Relaxed crystal structures

Cd3SiAs2S2 (P-4m2), relaxed in r2SCAN:
{"group": "P-4m2", "cell": {"a": 4.019, "c": 12.238}, "sites": [["Si", "1a", 0, 0, 0], ["As", "2g", 0, 0.5, 0.1104], ["Cd", "2f", 0.5, 0.5, 0.2473], ["S", "2g", 0, 0.5, 0.6261], ["Cd", "1d", 0, 0, 0.5]]}

Zn3SiAs2S2 (P-4m2), relaxed in r2SCAN:
{"group": "P-4m2", "cell": {"a": 3.856, "c": 11.043}, "sites": [["Si", "1a", 0, 0, 0], ["As", "2g", 0, 0.5, 0.1266], ["Zn", "2f", 0.5, 0.5, 0.258], ["S", "2g", 0, 0.5, 0.6205], ["Zn", "1d", 0, 0, 0.5]]}

CdZn2SiAs2S2 (P-4m2), relaxed in r2SCAN:
{"group": "P-4m2", "cell": {"a": 3.912, "c": 11.448}, "sites": [["Si", "1a", 0, 0, 0], ["As", "2g", 0, 0.5, 0.1212], ["Zn", "2f", 0.5, 0.5, 0.2456], ["S", "2g", 0, 0.5, 0.6398], ["Cd", "1d", 0, 0, 0.5]]}

Cd3SiAs2S2 (P-4m2), relaxed in r2SCAN:
{"group": "P-4m2", "cell": {"a": 8.149, "c": 11.929}, "sites": [["As", "4h", 0.2413, 0.2413, 0], ["Si", "4j", 0.241, 0, 0.1092], ["Cd", "4k", 0.2415, 0.5, 0.133], ["As", "2e", 0, 0, 0.2297], ["As", "2g", 0, 0.5, 0.781], ["S", "2g", 0, 0.5, 0.2616], ["S", "2f", 0.5, 0.5, 0.2503], ["Cd", "4j", 0.2433, 0, 0.6252], ["Cd", "4k", 0.2451, 0.5, 0.63], ["S", "4i", 0.2505, 0.2505, 0.5]]}

Ag2Hg2SiSe2S3 (C2), relaxed in r2SCAN:
{"group": "C2", "cell": {"a": 13.112, "b": 5.788, "c": 9.371, "beta": 136.72}, "sites": [["Si", "2a", 0, 0, 0], ["Ag", "4c", 0.3669, -0.0702, 0.1548], ["Hg", "4c", 0.7949, 0.0238, 0.3944], ["S", "4c", 0.1867, 0.1913, 0.1175], ["Se", "4c", 0.9367, 0.7617, 0.7464], ["S", "2b", 0, 0.2526, 0.5]]}

Ag2Hg2SiSe3S2 (C2), relaxed in r2SCAN:
{"group": "C2", "cell": {"a": 13.259, "b": 5.808, "c": 9.452, "beta": 136.73}, "sites": [["Si", "2a", 0, 0, 0], ["Ag", "4c", 0.3595, -0.054, 0.1373], ["Hg", "4c", 0.7929, 0.0214, 0.3931], ["S", "4c", 0.1855, 0.1909, 0.1187], ["Se", "4c", 0.9367, 0.764, 0.7475], ["Se", "2b", 0, 0.269, 0.5]]}

Ag2Hg2SiSe3S2 (C2), relaxed in r2SCAN:
{"group": "C2", "cell": {"a": 13.208, "b": 6, "c": 9.276, "beta": 136.5}, "sites": [["Si", "2a", 0, 0, 0], ["Ag", "4c", 0.4227, 0.0059, 0.1842], ["Hg", "4c", 0.7824, 0.0449, 0.347], ["Se", "4c", 0.1918, 0.2022, 0.1044], ["S", "4c", 0.9148, 0.8094, 0.7355], ["Se", "2b", 0, 0.2926, 0.5]]}

Ag2Hg2SiSe3S2 (P1), relaxed in r2SCAN:
{"group": "P1", "cell": {"a": 7.136, "b": 7.147, "c": 5.938, "alpha": 65.42, "beta": 65.71, "gamma": 79.68}, "sites": [["Si", "1a", 0, 0, 0], ["Ag", "1a", 0.6233, 0.8381, 0.7879], ["Ag", "1a", 0.1502, 0.6412, 0.6131], ["Hg", "1a", 0.371, 0.2109, 0.1316], ["Hg", "1a", 0.7894, 0.3914, 0.4431], ["S", "1a", 0.2519, 0.8974, 0.1319], ["S", "1a", 0.8945, 0.7497, 0.9822], ["Se", "1a", 0.7223, 0.1158, 0.2862], ["Se", "1a", 0.1139, 0.2751, 0.5934], ["Se", "1a", 0.4848, 0.5494, 0.7315]]}

Ag2Hg2SiSe3S2 (C2), relaxed in r2SCAN:
{"group": "C2", "cell": {"a": 12.899, "b": 5.813, "c": 13.28, "beta": 92.37}, "sites": [["Si", "2a", 0, -0.0032, 0], ["Si", "2b", 0, 0.5, 0.5], ["Ag", "4c", 0.0683, 0.9069, 0.2869], ["Ag", "4c", 0.0689, 0.4892, 0.793], ["Hg", "4c", 0.2015, 0.0466, 0.5888], ["Hg", "4c", 0.194, 0.4864, 0.1083], ["S", "4c", 0.0494, 0.1854, 0.1309], ["S", "4c", 0.0662, 0.6955, 0.6215], ["Se", "4c", 0.3762, 0.7666, 0.5703], ["Se", "4c", 0.3702, 0.2566, 0.0517], ["Se", "4c", 0.2451, 0.2672, 0.7524]]}

Ag2Hg2SiTeSe2S2 (C2), relaxed in r2SCAN:
{"group": "C2", "cell": {"a": 13.103, "b": 5.863, "c": 13.498, "beta": 92.03}, "sites": [["Si", "2a", 0, -0.0032, 0], ["Si", "2b", 0, 0.4964, 0.5], ["Ag", "4c", 0.0634, 0.9291, 0.2912], ["Ag", "4c", 0.0628, 0.5055, 0.7961], ["Hg", "4c", 0.1953, 0.0309, 0.5867], ["Hg", "4c", 0.1886, 0.4851, 0.1037], ["S", "4c", 0.0479, 0.1859, 0.1284], ["S", "4c", 0.0636, 0.6913, 0.6202], ["Se", "4c", 0.3767, 0.7677, 0.5687], ["Se", "4c", 0.3711, 0.2622, 0.0521], ["Te", "4c", 0.2449, 0.2766, 0.752]]}

Ag2Hg2SiSe3S2 (P1), relaxed in LDA:
{"group": "P1", "cell": {"a": 6.977, "b": 6.985, "c": 5.769, "alpha": 65.81, "beta": 66.08, "gamma": 80.18}, "sites": [["Si", "1a", 0, 0, 0], ["Ag", "1a", 0.6069, 0.8402, 0.8028], ["Ag", "1a", 0.157, 0.6361, 0.6125], ["Hg", "1a", 0.3901, 0.202, 0.1362], ["Hg", "1a", 0.8014, 0.4118, 0.4241], ["S", "1a", 0.2549, 0.8918, 0.1391], ["S", "1a", 0.8935, 0.7475, 0.9685], ["Se", "1a", 0.7211, 0.1116, 0.3021], ["Se", "1a", 0.1187, 0.2789, 0.588], ["Se", "1a", 0.4849, 0.5484, 0.7343]]}

Ag2Hg2SiSe3S2 (P21), relaxed in r2SCAN:
{"group": "P2_1", "cell": {"a": 7.117, "b": 6.826, "c": 10.861, "beta": 108.8}, "sites": [["Ag", "2a", 0.3292, 0.0075, 0.0028], ["Si", "2a", 0.9138, -0.0232, 0.1995], ["Hg", "2a", 0.5378, 0.0146, 0.414], ["Ag", "2a", 0.0854, 0, 0.5693], ["Hg", "2a", 0.7817, -0.0317, 0.8279], ["S", "2a", 0.3158, 0.3772, 0.9702], ["Se", "2a", 0.9008, 0.3128, 0.207], ["Se", "2a", 0.5337, 0.3912, 0.3804], ["S", "2a", 0.1493, 0.362, 0.6348], ["Se", "2a", 0.7813, 0.3686, 0.8009]]}

Ag2Hg2SiSe3S2 (Cc), relaxed in r2SCAN:
{"group": "Cc", "cell": {"a": 7.104, "b": 20.757, "c": 7.177, "beta": 108.49}, "sites": [["Ag", "4a", -0.0081, 0.7495, 0.0067], ["Si", "4a", 0.4883, 0.8519, -0.0218], ["Hg", "4a", -0.0169, 0.9504, -0.0007], ["Ag", "4a", 0.5, 0.0385, 0], ["Hg", "4a", -0.0357, 0.1644, -0.0517], ["S", "4a", 0.1116, 0.73, 0.3758], ["Se", "4a", 0.5726, 0.8533, 0.3162], ["Se", "4a", 0.1125, 0.9452, 0.3788], ["S", "4a", 0.5965, 0.0646, 0.3696], ["Se", "4a", 0.1463, 0.1531, 0.3644]]}
